Relaxed crystal structures

Mg2CdSe3 (P-3m1), relaxed in r2SCAN:
{"group": "P-3m1", "cell": {"a": 3.918, "c": 9.61}, "sites": [["Cd", "1a", 0, 0, 0], ["Mg", "2d", "1/3", "2/3", 0.3371], ["Se", "1b", 0, 0, 0.5], ["Se", "2d", "1/3", "2/3", 0.8243]]}

Mg2CdS3 (P-3m1), relaxed in r2SCAN:
{"group": "P-3m1", "cell": {"a": 3.737, "c": 9.175}, "sites": [["Cd", "1a", 0, 0, 0], ["Mg", "2d", "1/3", "2/3", 0.3379], ["S", "1b", 0, 0, 0.5], ["S", "2d", "1/3", "2/3", 0.8222]]}

Mg2CdS3 (C2/m), relaxed in r2SCAN:
{"group": "C2/m", "cell": {"a": 6.481, "b": 11.222, "c": 6.48, "beta": 109.51}, "sites": [["Mg", "2c", 0, 0, 0.5], ["Mg", "4h", 0, 0.6682, 0.5], ["Mg", "2b", 0, 0.5, 0], ["Cd", "4g", 0, 0.1662, 0], ["S", "4i", 0.2603, 0, 0.2563], ["S", "8j", 0.2492, 0.3369, 0.2597]]}

Mg2CdS3 (P3m1), relaxed in r2SCAN:
{"group": "P3m1", "cell": {"a": 7.478, "c": 9.163}, "sites": [["Mg", "1a", 0, 0, 0.996], ["Mg", "3d", 0.1667, 0.8333, 0.3381], ["Mg", "3d", 0.8334, 0.1666, 0.6629], ["Mg", "1b", "1/3", "2/3", 0.6699], ["Cd", "3d", 0.4999, 0.5001, 0.0002], ["Cd", "1c", "2/3", "1/3", 0.3339], ["S", "1b", "1/3", "2/3", 0.179], ["S", "3d", 0.8397, 0.1603, 0.1703], ["S", "1a", 0, 0, 0.5], ["S", "3d", 0.4968, 0.5032, 0.5041], ["S", "1c", "2/3", "1/3", 0.822], ["S", "3d", 0.1635, 0.8365, 0.8264]]}

Mg2CdS3 (I4/mmm), relaxed in r2SCAN:
{"group": "I4/mmm", "cell": {"a": 3.746, "c": 15.887}, "sites": [["Cd", "2a", 0, 0, 0], ["Mg", "4e", 0, 0, 0.3326], ["S", "2b", 0, 0, 0.5], ["S", "4e", 0, 0, 0.1701]]}

Mg2CdS3 (P-3m1), relaxed in r2SCAN:
{"group": "P-3m1", "cell": {"a": 3.739, "c": 18.326}, "sites": [["Mg", "1a", 0, 0, 0], ["Mg", "2d", "1/3", "2/3", 0.1621], ["Mg", "1b", 0, 0, 0.5], ["Cd", "2d", "1/3", "2/3", 0.669], ["S", "2d", "1/3", "2/3", 0.919], ["S", "2c", 0, 0, 0.2421], ["S", "2d", "1/3", "2/3", 0.4199]]}

CdP2Se3 (P3), relaxed in r2SCANh:
{"group": "P3", "cell": {"a": 6.544, "c": 19.341}, "sites": [["Cd", "1b", "1/3", "2/3", 0.004], ["Cd", "1c", "2/3", "1/3", 0.9992], ["Cd", "1a", 0, 0, 0.3643], ["Cd", "1c", "2/3", "1/3", 0.3692], ["P", "1a", 0, 0, 0.06], ["P", "1a", 0, 0, 0.9435], ["P", "1b", "1/3", "2/3", 0.4249], ["P", "1b", "1/3", "2/3", 0.3084], ["P", "3d", 0.481, 0.3464, 0.6434], ["P", "1c", "2/3", "1/3", 0.7357], ["Se", "3d", 0.3223, 0.0055, 0.093], ["Se", "3d", 0.6782, -0.0052, 0.9104], ["Se", "3d", 0.6554, 0.6721, 0.458], ["Se", "3d", 0.011, 0.6611, 0.2754]]}

CdSe3I2 (P-1), relaxed in r2SCANh:
{"group": "P-1", "cell": {"a": 7.222, "b": 7.845, "c": 8.403, "alpha": 100.85, "beta": 106.87, "gamma": 76.56}, "sites": [["Cd", "2i", 0.0316, 0.2272, 0.4261], ["I", "2i", 0.2949, 0.8965, 0.5475], ["I", "2i", 0.2229, 0.4449, 0.709], ["Se", "2i", 0.193, 0.1932, 0.1412], ["Se", "2i", 0.0694, 0.76, 0.103], ["Se", "2i", 0.3105, 0.8899, 0.0708]]}

CdSe3I2 (P-1), relaxed in r2SCAN:
{"group": "P-1", "cell": {"a": 7.191, "b": 7.847, "c": 8.383, "alpha": 100.61, "beta": 106.81, "gamma": 76.49}, "sites": [["Cd", "2i", 0.0348, 0.2265, 0.4237], ["I", "2i", 0.296, 0.8919, 0.5472], ["I", "2i", 0.2216, 0.442, 0.7112], ["Se", "2i", 0.1948, 0.1958, 0.1405], ["Se", "2i", 0.0721, 0.7607, 0.1059], ["Se", "2i", 0.3137, 0.8908, 0.072]]}

CdSe3I2 (P-3), relaxed in r2SCAN:
{"group": "P-3", "cell": {"a": 7.425, "c": 27.556}, "sites": [["Cd", "2c", 0, 0, 0.2115], ["Cd", "2d", "1/3", "2/3", 0.2141], ["Cd", "2d", "1/3", "2/3", 0.7871], ["I", "6g", 0.3352, -0.0023, 0.1506], ["I", "6g", 0.6708, 0.0018, 0.275], ["Se", "6g", 0.3185, 0.2259, 0.0186], ["Se", "6g", 0.6536, 0.8871, 0.4454], ["Se", "6g", 0.0133, 0.4462, 0.408]]}

CdSe3I2 (P-1), relaxed in r2SCAN:
{"group": "P-1", "cell": {"a": 7.412, "b": 7.442, "c": 27.951, "alpha": 93.85, "beta": 87.88, "gamma": 120.75}, "sites": [["Cd", "2i", -0.0303, -0.0356, 0.2126], ["Cd", "2i", 0.3037, 0.6324, 0.2144], ["Cd", "2i", 0.6374, 0.2984, 0.2135], ["I", "2i", 0.3055, -0.0529, 0.1517], ["I", "2i", -0.029, 0.286, 0.1522], ["I", "2i", 0.636, 0.6164, 0.1515], ["I", "2i", 0.6379, -0.0192, 0.2758], ["I", "2i", -0.0317, 0.6493, 0.2756], ["I", "2i", 0.3021, 0.3106, 0.2745], ["Se", "2i", 0.2959, 0.2131, 0.0349], ["Se", "2i", 0.7614, 0.0835, 0.0125], ["Se", "2i", 0.8891, 0.6683, 0.0068], ["Se", "2i", 0.5973, 0.7926, 0.4618], ["Se", "2i", 0.0646, 0.6744, 0.4457], ["Se", "2i", 0.1893, 0.2574, 0.4291], ["Se", "2i", -0.0064, 0.3831, 0.3945], ["Se", "2i", 0.5353, 0.5098, 0.4085], ["Se", "2i", 0.4106, 0.9227, 0.4245]]}
